Relaxed structures from a DFT study of Ga on P's site in InP (F-43m)

They can include metastable forms and reference structures, such as a clean host or a free molecule. Learned potentials proposed many of the starting structures, and made any amorphous part.

A periodic cell (GaIn108P107, charge +1, net moment 3 μB), relaxed in HSE06:
216
Lattice="0 0 17.7201 0 17.7203 0 -17.7203 0 0" pbc="T T T"
In -11.793 0.002 0.001
In -2.972 2.952 0.002
In 0.002 5.926 0.002
In -14.769 14.746 0.001
Ga -16.246 1.48 1.474
P -10.327 1.477 1.476
P -4.439 1.477 1.477
P -7.383 4.432 1.477
P -13.263 4.458 1.49
P -1.502 4.456 1.465
P -16.244 7.393 1.477
P -10.327 7.394 1.483
P -4.44 7.394 1.472
P -13.288 10.337 1.477
P -7.384 10.337 1.477
P -1.479 10.337 1.477
P -16.243 13.28 1.477
P -10.328 13.281 1.472
P -4.44 13.28 1.483
P -13.264 16.217 1.461
P -7.384 16.241 1.477
P -1.504 16.216 1.491
In -2.974 0.001 2.952
In -11.793 2.953 2.951
In -5.913 2.956 2.956
In -14.768 5.928 2.952
In -8.856 5.908 2.956
In -2.978 5.932 2.963
In -11.811 8.864 2.956
In -5.912 8.865 2.957
In -0.003 8.867 2.957
In -14.764 11.807 2.957
In -8.856 11.81 2.957
In -2.955 11.809 2.956
In -11.79 14.743 2.963
In 0.001 14.746 2.952
In -5.911 14.765 2.956
In -8.854 17.717 2.956
In -0.112 3.066 3.069
In -14.65 17.603 3.071
P -7.384 1.476 4.432
P -10.334 4.433 4.433
P -4.435 4.432 4.432
P -13.288 7.387 4.433
P -7.384 7.385 4.432
P -1.479 7.388 4.432
P -16.243 10.337 4.432
P -10.335 10.337 4.432
P -4.432 10.337 4.432
P -13.289 13.286 4.432
P -7.384 13.289 4.432
P -1.48 13.287 4.433
P -10.333 16.242 4.432
P -4.434 16.241 4.433
P -13.264 1.491 4.456
P -1.504 1.463 4.458
P -16.23 4.458 4.458
P -16.259 16.217 4.457
In 0.001 0.002 5.928
In -14.769 2.952 5.927
In -8.857 2.955 5.909
In -2.979 2.965 5.932
In -11.812 5.909 5.908
In -5.911 5.911 5.911
In -0.011 5.932 5.932
In -14.764 8.864 5.909
In -8.86 8.861 5.909
In -2.958 8.864 5.911
In -11.809 11.81 5.911
In -5.907 11.813 5.909
In -0.002 11.81 5.909
In -14.757 14.742 5.932
In -8.857 14.763 5.911
In -2.956 14.765 5.908
In -11.789 17.711 5.931
In -5.911 17.718 5.909
P -16.244 1.477 7.394
P -10.327 1.482 7.393
P -4.44 1.471 7.393
P -13.288 4.433 7.387
P -7.384 4.432 7.385
P -1.479 4.432 7.389
P -16.238 7.394 7.393
P -10.336 7.384 7.384
P -4.431 7.385 7.385
P -13.288 10.337 7.385
P -7.384 10.337 7.384
P -1.479 10.337 7.385
P -16.249 13.28 7.393
P -10.336 13.289 7.385
P -4.431 13.29 7.384
P -13.288 16.242 7.388
P -7.384 16.242 7.385
P -1.48 16.241 7.387
In -11.811 2.955 8.864
In -5.912 2.957 8.865
In -0.003 2.956 8.867
In -14.765 5.909 8.864
In -8.86 5.91 8.86
In -2.958 5.912 8.864
In -11.811 8.861 8.86
In -5.908 8.862 8.861
In -0.004 8.865 8.865
In -14.763 11.809 8.864
In -8.859 11.812 8.861
In -2.957 11.813 8.861
In -11.809 14.763 8.863
In -5.907 14.764 8.86
In -0.002 14.765 8.864
In -14.764 17.717 8.867
In -8.856 17.717 8.864
In -2.956 17.718 8.864
P -13.288 1.477 10.337
P -7.384 1.476 10.336
P -1.479 1.477 10.337
P -16.244 4.433 10.337
P -10.335 4.432 10.336
P -4.432 4.432 10.337
P -13.288 7.385 10.336
P -7.383 7.384 10.337
P -1.478 7.385 10.337
P -16.243 10.337 10.336
P -10.336 10.337 10.337
P -4.431 10.337 10.337
P -13.288 13.288 10.336
P -7.384 13.289 10.337
P -1.479 13.288 10.336
P -16.244 16.241 10.337
P -10.335 16.242 10.337
P -4.432 16.242 10.336
In -14.764 2.956 11.807
In -8.855 2.957 11.809
In -2.955 2.955 11.81
In -11.809 5.912 11.809
In -5.907 5.91 11.813
In -0.002 5.909 11.81
In -14.764 8.865 11.809
In -8.859 8.862 11.812
In -2.956 8.86 11.813
In -11.811 11.813 11.813
In -5.908 11.812 11.812
In -0.004 11.808 11.809
In -14.764 14.765 11.809
In -8.86 14.764 11.813
In -2.958 14.763 11.809
In -11.811 17.718 11.809
In -5.911 17.717 11.809
In -0.003 17.717 11.807
P -16.244 1.477 13.28
P -10.327 1.471 13.28
P -4.44 1.482 13.28
P -13.288 4.432 13.285
P -7.383 4.432 13.289
P -1.479 4.433 13.288
P -16.249 7.394 13.28
P -10.335 7.385 13.289
P -4.43 7.384 13.29
P -13.288 10.337 13.288
P -7.383 10.337 13.289
P -1.479 10.336 13.288
P -16.238 13.28 13.28
P -10.336 13.29 13.29
P -4.431 13.289 13.289
P -13.287 16.241 13.286
P -7.384 16.242 13.288
P -1.478 16.242 13.285
In -14.768 0.001 14.746
In -17.718 2.952 14.748
In -11.788 2.965 14.741
In -14.757 5.932 14.742
In -0.011 14.741 14.741
In -2.978 17.71 14.742
In -5.91 2.955 14.765
In -8.856 5.912 14.762
In -2.955 5.908 14.766
In -11.809 8.864 14.762
In -5.907 8.86 14.764
In -0.002 8.863 14.764
In -14.764 11.809 14.765
In -8.86 11.813 14.764
In -2.958 11.81 14.762
In -11.811 14.765 14.765
In -5.911 14.763 14.762
In -8.856 17.718 14.765
P -13.263 1.463 16.216
P -7.383 1.476 16.241
P -1.502 1.489 16.218
P -10.332 4.432 16.242
P -4.433 4.432 16.241
P -16.256 4.456 16.218
P -13.288 7.388 16.241
P -7.383 7.385 16.242
P -1.479 7.386 16.241
P -16.243 10.336 16.241
P -10.335 10.337 16.242
P -4.432 10.336 16.242
P -13.287 13.287 16.241
P -7.384 13.289 16.242
P -1.478 13.285 16.241
P -16.229 16.216 16.216
P -10.334 16.241 16.241
P -4.435 16.242 16.242
In -14.652 3.067 17.607
In -0.112 17.605 17.607
In -8.853 2.956 17.717
In -11.788 5.932 17.709
In -5.91 5.909 17.718
In -14.764 8.867 17.717
In -8.855 8.865 17.716
In -2.955 8.864 17.718
In -11.811 11.81 17.718
In -5.912 11.809 17.716
In -0.003 11.807 17.717
In -2.978 14.742 17.709
In -8.857 14.765 17.718
In -5.913 17.717 17.717

A periodic cell (GaIn108P107, charge +2, net moment 2 μB), relaxed in HSE06:
216
Lattice="0 0 17.7201 0 17.7203 0 -17.7203 0 0" pbc="T T T"
In -0.014 0.05 0.018
In -14.767 8.826 0.001
In -11.764 11.801 0.02
In -2.986 14.767 0
P -16.246 1.503 1.478
P -10.327 1.486 1.49
P -4.447 1.495 1.468
P -13.286 4.432 1.477
P -7.383 4.431 1.475
P -1.481 4.433 1.475
P -16.242 7.369 1.475
P -10.319 7.368 1.469
P -4.435 7.378 1.481
P -13.243 10.289 1.457
P -7.38 10.333 1.475
P -1.489 10.324 1.487
P -10.31 13.288 1.479
P -4.444 13.292 1.475
P -7.381 16.248 1.477
P -13.273 16.261 1.528
P -1.524 16.292 1.457
Ga -16.494 13.044 1.722
In -17.714 8.833 2.947
In -2.98 11.821 2.946
In -8.849 0.003 2.959
In -2.996 0.045 2.971
In -14.785 0.052 2.966
In -11.81 2.965 2.959
In -5.913 2.964 2.958
In -0.01 2.972 2.963
In -14.761 5.899 2.958
In -8.849 5.901 2.959
In -2.955 5.906 2.955
In -11.77 8.818 2.971
In -5.907 8.859 2.956
In -8.842 11.803 2.964
In -11.764 14.747 2.966
In -5.915 14.772 2.958
In -14.559 11.655 3.112
In -0.149 14.98 3.107
P -13.282 1.485 4.436
P -7.382 1.481 4.433
P -1.481 1.487 4.434
P -16.242 4.433 4.434
P -10.332 4.432 4.433
P -4.431 4.435 4.431
P -13.285 7.377 4.433
P -7.379 7.383 4.431
P -1.476 7.385 4.43
P -16.256 10.318 4.449
P -10.327 10.332 4.435
P -4.427 10.337 4.43
P -7.38 13.292 4.434
P -1.489 13.28 4.443
P -4.436 16.248 4.432
P -10.329 16.25 4.436
P -13.243 13.31 4.478
P -16.221 16.294 4.481
In -11.81 0.004 5.913
In -5.912 0.008 5.915
In -0.019 0.045 5.95
In -14.763 2.963 5.912
In -8.858 2.955 5.912
In -2.961 2.964 5.914
In -11.805 5.902 5.916
In -5.906 5.908 5.911
In -0.001 5.906 5.908
In -14.748 8.832 5.935
In -8.85 8.853 5.914
In -2.954 8.859 5.907
In -17.714 11.82 5.934
In -11.77 11.796 5.949
In -5.907 11.811 5.908
In -14.767 14.766 5.941
In -8.851 14.769 5.912
In -2.979 14.786 5.932
P -16.234 1.495 7.4
P -10.336 1.478 7.386
P -4.432 1.481 7.384
P -13.286 4.43 7.387
P -7.382 4.431 7.384
P -1.478 4.435 7.384
P -16.247 7.377 7.39
P -10.332 7.382 7.385
P -4.428 7.386 7.381
P -13.285 10.334 7.39
P -7.379 10.336 7.384
P -1.476 10.337 7.382
P -16.242 13.292 7.398
P -10.319 13.298 7.399
P -4.435 13.286 7.389
P -13.285 16.249 7.39
P -7.384 16.248 7.387
P -1.479 16.248 7.39
In -14.763 0.005 8.865
In -8.86 0.004 8.864
In -2.963 0.008 8.865
In -11.81 2.953 8.864
In -5.91 2.956 8.862
In -0.006 2.965 8.867
In -14.761 5.903 8.864
In -8.857 5.904 8.863
In -2.957 5.908 8.859
In -11.805 8.851 8.865
In -5.906 8.856 8.859
In -0.001 8.858 8.861
In -14.761 11.809 8.868
In -8.849 11.808 8.866
In -2.955 11.811 8.861
In -11.808 14.77 8.865
In -5.911 14.772 8.863
In -0.004 14.773 8.868
P -13.288 1.477 10.34
P -7.385 1.478 10.337
P -1.48 1.482 10.335
P -16.241 4.431 10.336
P -10.335 4.429 10.338
P -4.431 4.432 10.335
P -13.286 7.38 10.337
P -7.382 7.383 10.336
P -1.478 7.383 10.332
P -16.242 10.333 10.334
P -10.332 10.334 10.335
P -4.431 10.336 10.332
P -13.286 13.29 10.335
P -7.383 13.292 10.336
P -1.481 13.292 10.334
P -16.244 16.248 10.335
P -10.337 16.246 10.34
P -4.434 16.248 10.336
In -11.809 0.004 11.813
In -5.911 0.004 11.813
In -0.006 0.004 11.802
In -14.762 2.959 11.808
In -8.86 2.954 11.813
In -2.96 2.955 11.811
In -11.81 5.903 11.813
In -5.91 5.904 11.81
In -0.006 5.9 11.802
In -14.763 8.855 11.804
In -8.858 8.855 11.812
In -2.961 8.853 11.803
In -11.81 11.808 11.802
In -5.913 11.809 11.803
In -0.01 11.804 11.795
In -14.762 14.772 11.796
In -8.855 14.773 11.809
In -2.959 14.77 11.804
P -16.257 1.488 13.279
P -10.338 1.476 13.291
P -4.433 1.478 13.289
P -13.288 4.427 13.29
P -7.385 4.429 13.288
P -1.48 4.432 13.285
P -16.234 7.367 13.271
P -10.336 7.381 13.289
P -4.432 7.382 13.286
P -13.282 10.331 13.281
P -7.382 10.334 13.286
P -1.481 10.333 13.28
P -16.246 13.289 13.264
P -10.327 13.277 13.281
P -4.446 13.299 13.272
P -13.294 16.24 13.292
P -7.387 16.246 13.29
P -1.484 16.252 13.281
In -14.761 0.036 14.73
In -0.019 8.817 14.721
In -14.785 11.801 14.715
In -2.996 11.796 14.722
In -0.014 14.749 14.716
In -11.781 14.773 14.733
In -8.86 0.004 14.763
In -2.96 0.004 14.762
In -11.809 2.954 14.762
In -5.911 2.954 14.763
In -0.006 2.965 14.763
In -14.763 5.901 14.762
In -8.86 5.903 14.763
In -2.963 5.902 14.758
In -11.81 8.854 14.763
In -5.912 8.852 14.759
In -8.849 11.808 14.764
In -5.912 14.77 14.761
P -13.294 1.475 16.247
P -7.387 1.476 16.241
P -1.484 1.485 16.235
P -16.244 4.432 16.239
P -10.337 4.427 16.241
P -4.435 4.43 16.239
P -13.285 7.377 16.239
P -7.384 7.38 16.239
P -1.479 7.377 16.239
P -16.221 10.286 16.193
P -10.33 10.331 16.237
P -4.436 10.335 16.239
P -13.273 13.239 16.226
P -7.381 13.29 16.239
P -1.524 13.31 16.195
P -10.339 16.239 16.248
P -4.436 16.249 16.238
P -16.295 16.265 16.222
In -14.485 15.054 17.433
In -0.149 11.66 17.507
In -11.781 0.033 17.714
In -5.912 0.005 17.717
In -14.762 2.97 17.715
In -8.855 2.958 17.715
In -2.959 2.963 17.717
In -11.808 5.902 17.717
In -5.911 5.904 17.715
In -0.004 5.899 17.714
In -2.979 8.835 17.701
In -8.851 8.855 17.718
In -5.915 11.809 17.715
In -8.843 14.772 17.715

A periodic cell (GaIn108P107, charge +3, net moment 1 μB), relaxed in HSE06:
216
Lattice="0 0 17.7201 0 17.7203 0 -17.7203 0 0" pbc="T T T"
In -14.676 3.011 0.006
In -8.878 2.968 0.002
In -5.914 5.916 0.005
In -0.003 5.929 0.008
In -14.765 8.85 0
In -8.848 8.862 0
In -11.795 11.795 0.002
In -14.677 14.747 0.022
In -8.875 14.753 -0.002
In -3.004 3.028 0.065
Ga -2.25 17.186 0.534
P -16.212 13.256 1.438
P -10.333 1.481 1.484
P -4.53 1.524 1.465
P -13.251 4.461 1.505
P -7.412 4.456 1.47
P -1.479 4.457 1.493
P -16.238 7.381 1.484
P -10.33 7.399 1.48
P -4.434 7.384 1.481
P -13.277 10.319 1.469
P -7.373 10.34 1.481
P -1.473 10.311 1.479
P -10.332 13.276 1.482
P -4.413 13.305 1.474
P -13.243 16.236 1.484
P -7.41 16.236 1.484
P -16.156 1.541 1.561
In -2.953 11.779 2.929
In -5.916 14.779 2.942
In -8.875 0.002 2.967
In -11.793 2.957 2.972
In -5.993 3.016 3.003
In -0.013 3.015 2.978
In -14.756 5.923 2.967
In -8.873 5.926 2.968
In -2.97 5.929 2.976
In -17.714 8.845 2.968
In -11.802 8.859 2.967
In -5.909 8.86 2.961
In -14.724 11.764 2.97
In -8.849 11.81 2.959
In -11.785 14.744 2.976
In -14.677 17.698 2.973
In -3.071 0.214 3.098
In -17.4 14.446 3.274
P -7.4 1.471 4.448
P -16.228 4.442 4.443
P -10.331 4.436 4.445
P -4.437 4.436 4.439
P -13.281 7.388 4.441
P -7.382 7.389 4.437
P -1.474 7.382 4.442
P -16.241 10.329 4.438
P -10.328 10.34 4.434
P -4.425 10.34 4.429
P -13.289 13.284 4.436
P -7.367 13.296 4.424
P -10.332 16.239 4.444
P -4.413 16.246 4.415
P -13.27 1.483 4.453
P -1.444 1.528 4.479
P -1.51 13.255 4.465
P -16.212 16.282 4.464
In -5.91 0.009 5.918
In -14.76 2.958 5.921
In -8.869 2.96 5.932
In -17.715 5.915 5.92
In -11.811 5.908 5.922
In -5.917 5.917 5.922
In -14.757 8.853 5.923
In -8.859 8.861 5.916
In -2.957 8.856 5.911
In -11.803 11.804 5.916
In -5.905 11.813 5.907
In -8.849 14.761 5.91
In -2.953 14.791 5.941
In -11.795 17.718 5.925
In -0.012 0.004 5.961
In -2.972 2.994 5.953
In -17.709 11.762 5.958
In -14.724 14.75 5.956
P -16.237 1.48 7.393
P -10.337 1.477 7.402
P -4.429 1.477 7.39
P -13.29 4.429 7.394
P -7.383 4.432 7.393
P -1.468 4.444 7.401
P -16.238 7.379 7.394
P -10.334 7.383 7.389
P -4.429 7.384 7.389
P -13.283 10.332 7.388
P -7.377 10.338 7.382
P -1.484 10.313 7.407
P -16.241 13.282 7.391
P -10.328 13.286 7.38
P -4.425 13.291 7.38
P -7.373 16.239 7.38
P -1.474 16.242 7.409
P -13.277 16.251 7.401
In -14.765 -0.001 8.87
In -8.848 -0.001 8.858
In -2.963 0.004 8.873
In -11.818 2.955 8.874
In -5.912 2.958 8.867
In 0.001 2.956 8.867
In -14.764 5.903 8.872
In -8.863 5.908 8.868
In -2.958 5.912 8.87
In -17.714 8.839 8.881
In -11.81 8.853 8.867
In -5.911 8.859 8.862
In -14.757 11.797 8.867
In -8.859 11.804 8.859
In -2.957 11.809 8.864
In -17.714 14.753 8.875
In -11.802 14.753 8.861
In -5.909 14.759 8.86
P -13.299 1.474 10.349
P -7.382 1.478 10.339
P -1.476 1.476 10.337
P -16.247 4.421 10.349
P -10.339 4.429 10.343
P -4.43 4.43 10.341
P -13.289 7.377 10.343
P -7.383 7.382 10.338
P -16.238 10.326 10.341
P -10.334 10.331 10.337
P -4.429 10.331 10.336
P -13.281 13.279 10.332
P -7.382 13.283 10.331
P -1.474 13.278 10.338
P -16.238 16.237 10.339
P -10.33 16.24 10.321
P -4.434 16.239 10.336
P -1.474 7.364 10.356
In -11.793 0.002 11.792
In -2.963 2.943 11.801
In -14.77 2.954 11.822
In -8.86 2.957 11.811
In -17.717 5.89 11.83
In -11.815 5.903 11.817
In -5.91 5.907 11.813
In -14.764 8.848 11.817
In -2.958 8.85 11.808
In -8.863 8.852 11.812
In -17.715 11.8 11.805
In -11.811 11.798 11.812
In -5.917 11.798 11.803
In -2.97 14.744 11.791
In -14.756 14.753 11.797
In -8.873 14.752 11.794
In -5.914 17.715 11.804
In -0.003 17.712 11.791
P -16.253 1.441 13.31
P -10.341 1.48 13.282
P -4.44 1.482 13.29
P -13.298 4.423 13.297
P -7.384 4.432 13.288
P -1.502 4.403 13.317
P -16.247 7.371 13.299
P -10.339 7.377 13.291
P -4.43 7.379 13.29
P -13.29 10.326 13.291
P -7.383 10.327 13.288
P -1.468 10.319 13.276
P -16.228 13.277 13.278
P -10.331 13.275 13.284
P -4.437 13.281 13.284
P -13.251 16.215 13.259
P -7.411 16.25 13.264
P -1.479 16.227 13.263
In -17.68 2.982 14.738
In -2.972 11.767 14.726
In -5.993 14.717 14.704
In -0.013 14.742 14.705
In -14.676 17.715 14.709
In -3.003 17.655 14.692
In -11.803 2.961 14.759
In -5.922 2.957 14.763
In -14.77 5.898 14.766
In -8.86 5.909 14.763
In -2.963 5.919 14.777
In -11.818 8.846 14.765
In -5.912 8.853 14.762
In 0.001 8.853 14.764
In -14.76 11.799 14.762
In -8.869 11.789 14.76
In -11.793 14.748 14.763
In -8.878 17.718 14.752
P -13.276 1.473 16.247
P -7.417 1.494 16.226
P -10.341 4.438 16.24
P -4.44 4.43 16.238
P -13.299 7.371 16.246
P -7.382 7.381 16.242
P -1.476 7.383 16.244
P -16.237 10.327 16.24
P -10.337 10.318 16.243
P -4.429 10.33 16.243
P -1.444 13.241 16.192
P -13.27 13.267 16.237
P -7.4 13.272 16.249
P -16.155 16.159 16.179
P -10.333 16.236 16.239
P -4.529 16.255 16.197
P -16.253 4.41 16.279
P -1.575 1.309 16.411
In -17.189 0.297 17.423
In -3.071 14.621 17.506
In -11.782 0.005 17.715
In -6.008 0.008 17.712
In -11.793 5.928 17.718
In -2.963 8.847 17.716
In -5.91 11.802 17.711
In -0.012 11.759 17.716

A periodic cell (GaIn108P107, charge +4), relaxed in HSE06:
216
Lattice="0 0 17.7201 0 17.7203 0 -17.7203 0 0" pbc="T T T"
In -8.887 2.961 0.001
In -2.947 3.103 0.007
In -11.805 5.913 -0.001
In -5.915 5.934 0.001
In -14.754 8.849 0.001
In -8.866 8.852 -0.001
In -17.713 11.745 0.02
In -11.803 11.8 0.001
In -14.698 14.76 0.02
In -6.056 17.714 0.006
Ga -2.672 17.439 0.282
P -4.422 1.469 1.417
P -16.203 13.25 1.449
P -16.202 1.507 1.533
P -10.339 1.479 1.481
P -13.272 4.441 1.493
P -7.396 4.443 1.456
P -1.458 4.477 1.496
P -16.228 7.383 1.485
P -10.332 7.379 1.479
P -4.432 7.386 1.481
P -13.268 10.314 1.472
P -7.394 10.319 1.493
P -1.47 10.299 1.484
P -4.46 13.249 1.533
P -10.336 13.275 1.485
P -13.253 16.237 1.484
P -7.43 16.225 1.496
In -8.894 0.006 2.973
In -17.715 3.012 2.959
In -11.805 2.957 2.966
In -5.986 3.033 3.004
In -14.754 5.913 2.965
In -8.868 5.914 2.968
In -2.96 5.941 2.973
In -17.7 8.839 2.973
In -11.799 8.846 2.968
In -5.91 8.852 2.966
In -2.934 11.744 2.961
In -14.711 11.757 2.976
In -8.867 11.8 2.965
In -11.792 14.747 2.973
In -5.965 14.761 2.959
In -14.698 17.7 2.961
In -3.221 0.267 3.301
In -17.387 14.434 3.286
P -13.28 1.477 4.442
P -7.379 1.461 4.432
P -16.231 4.434 4.443
P -10.331 4.427 4.437
P -4.414 4.425 4.432
P -13.281 7.378 4.44
P -7.38 7.377 4.436
P -1.469 7.383 4.446
P -16.233 10.326 4.44
P -10.331 10.327 4.44
P -4.43 10.327 4.442
P -13.28 13.28 4.44
P -7.387 13.277 4.443
P -10.336 16.236 4.446
P -1.42 1.507 4.471
P -1.505 13.25 4.471
P -4.46 16.187 4.471
P -16.203 16.272 4.471
In -11.803 -0.001 5.92
In -14.755 2.954 5.918
In -8.862 2.959 5.919
In -17.708 5.913 5.92
In -11.806 5.904 5.919
In -5.912 5.909 5.919
In -14.75 8.848 5.924
In -2.952 8.849 5.92
In -8.857 8.853 5.919
In -11.801 11.797 5.924
In -5.907 11.802 5.918
In -8.867 14.755 5.92
In -5.941 0.004 5.962
In -2.957 2.988 5.962
In -17.697 11.757 5.963
In -14.711 14.744 5.963
In -2.934 14.76 5.976
In -17.713 17.7 5.976
P -16.232 1.477 7.393
P -10.331 1.475 7.388
P -4.427 1.473 7.391
P -13.285 4.426 7.389
P -7.381 4.427 7.386
P -1.46 4.441 7.401
P -16.234 7.378 7.393
P -10.332 7.378 7.389
P -4.429 7.378 7.388
P -13.282 10.328 7.392
P -7.379 10.331 7.389
P -1.481 10.314 7.406
P -16.233 13.28 7.394
P -10.331 13.28 7.393
P -4.43 13.278 7.393
P -13.268 16.248 7.406
P -7.394 16.227 7.401
P -1.47 16.237 7.421
In -14.754 -0.001 8.871
In -8.866 0.001 8.869
In -2.958 0.004 8.878
In -17.708 2.957 8.869
In -11.808 2.955 8.866
In -5.913 2.96 8.865
In -14.755 5.904 8.867
In -8.86 5.906 8.866
In -2.955 5.913 8.869
In -17.706 8.846 8.874
In -11.805 8.852 8.869
In -5.908 8.855 8.865
In -14.75 11.797 8.872
In -8.857 11.801 8.867
In -2.952 11.801 8.871
In -17.7 14.747 8.881
In -11.799 14.753 8.874
In -5.91 14.754 8.869
P -13.286 1.475 10.342
P -7.387 1.48 10.334
P -1.472 1.479 10.334
P -16.237 4.427 10.343
P -10.335 4.429 10.339
P -4.434 4.433 10.334
P -13.284 7.378 10.342
P -7.382 7.381 10.339
P -1.474 7.378 10.342
P -16.234 10.327 10.342
P -10.332 10.331 10.342
P -4.429 10.332 10.342
P -13.281 13.28 10.342
P -7.38 13.284 10.343
P -1.469 13.275 10.337
P -16.228 16.236 10.337
P -10.332 16.241 10.342
P -4.432 16.239 10.334
In -17.701 0.006 11.78
In -11.805 0.001 11.807
In -5.915 -0.001 11.787
In -14.754 2.959 11.811
In -8.863 2.957 11.811
In -2.953 2.961 11.787
In -17.706 5.914 11.806
In -11.808 5.906 11.814
In -5.91 5.909 11.811
In -14.755 8.853 11.817
In -8.86 8.854 11.814
In -2.955 8.852 11.808
In -17.708 11.8 11.807
In -11.806 11.801 11.817
In -5.912 11.801 11.811
In -2.96 14.747 11.78
In -14.754 14.755 11.807
In -8.868 14.753 11.806
P -1.458 16.225 13.243
P -16.242 1.461 13.295
P -10.34 1.48 13.287
P -4.45 1.497 13.267
P -13.288 4.427 13.293
P -7.387 4.433 13.287
P -1.498 4.443 13.277
P -16.237 7.377 13.294
P -10.335 7.381 13.291
P -4.434 7.386 13.287
P -13.285 10.331 13.295
P -7.381 10.335 13.293
P -1.46 10.319 13.279
P -16.231 13.277 13.286
P -10.331 13.284 13.294
P -4.414 13.289 13.295
P -13.273 16.227 13.279
P -7.396 16.265 13.277
In -2.947 17.714 14.617
In -14.712 0.004 14.732
In -17.67 3.033 14.688
In -2.957 11.758 14.732
In -5.986 14.716 14.688
In -17.715 14.761 14.709
In -8.887 -0.001 14.759
In -11.809 2.96 14.761
In -5.919 2.966 14.754
In -14.754 5.909 14.761
In -8.863 5.909 14.763
In -2.953 5.934 14.759
In -17.708 8.852 14.764
In -11.808 8.855 14.765
In -5.913 8.855 14.761
In -14.755 11.802 14.766
In -8.862 11.801 14.761
In -11.805 14.754 14.764
P -13.283 1.473 16.247
P -7.406 1.497 16.224
P -10.34 4.433 16.24
P -4.45 4.453 16.224
P -13.286 7.378 16.245
P -7.387 7.386 16.24
P -1.472 7.386 16.241
P -16.232 10.327 16.243
P -10.331 10.332 16.245
P -4.427 10.329 16.247
P -1.42 13.249 16.214
P -13.28 13.278 16.243
P -16.202 16.187 16.213
P -10.339 16.239 16.241
P -1.537 1.468 16.252
P -16.242 4.425 16.26
P -7.379 13.289 16.26
P -4.422 16.303 16.251
In -17.372 0.268 17.452
In -3.221 14.42 17.453
In -11.796 0.004 17.716
In -14.712 2.988 17.716
In -17.701 5.941 17.714
In -2.958 8.842 17.716
In -5.941 11.758 17.716
In -8.894 14.747 17.714
